Relaxed crystal structures

Pb2CdBr6 (P-3), relaxed in r2SCAN+rVV10:
{"group": "P-3", "cell": {"a": 7.454, "c": 5.845}, "sites": [["Pb", "2d", "1/3", "2/3", 0.0929], ["Cd", "1a", 0, 0, 0], ["Br", "6g", 0.0723, 0.3475, 0.7465]]}

Pb2CdBr6 (P-31m), relaxed in r2SCAN+rVV10:
{"group": "P-31m", "cell": {"a": 7.393, "c": 6.341}, "sites": [["Pb", "2c", "1/3", "2/3", 0], ["Cd", "1a", 0, 0, 0], ["Br", "6k", 0.3087, 0, 0.2563]]}

PbLa2Br2 (P-3m1), relaxed in r2SCAN+rVV10:
{"group": "P-3m1", "cell": {"a": 4.614, "c": 9.538}, "sites": [["Pb", "1a", 0, 0, 0], ["La", "2d", "1/3", "2/3", 0.1918], ["Br", "2d", "1/3", "2/3", 0.64]]}
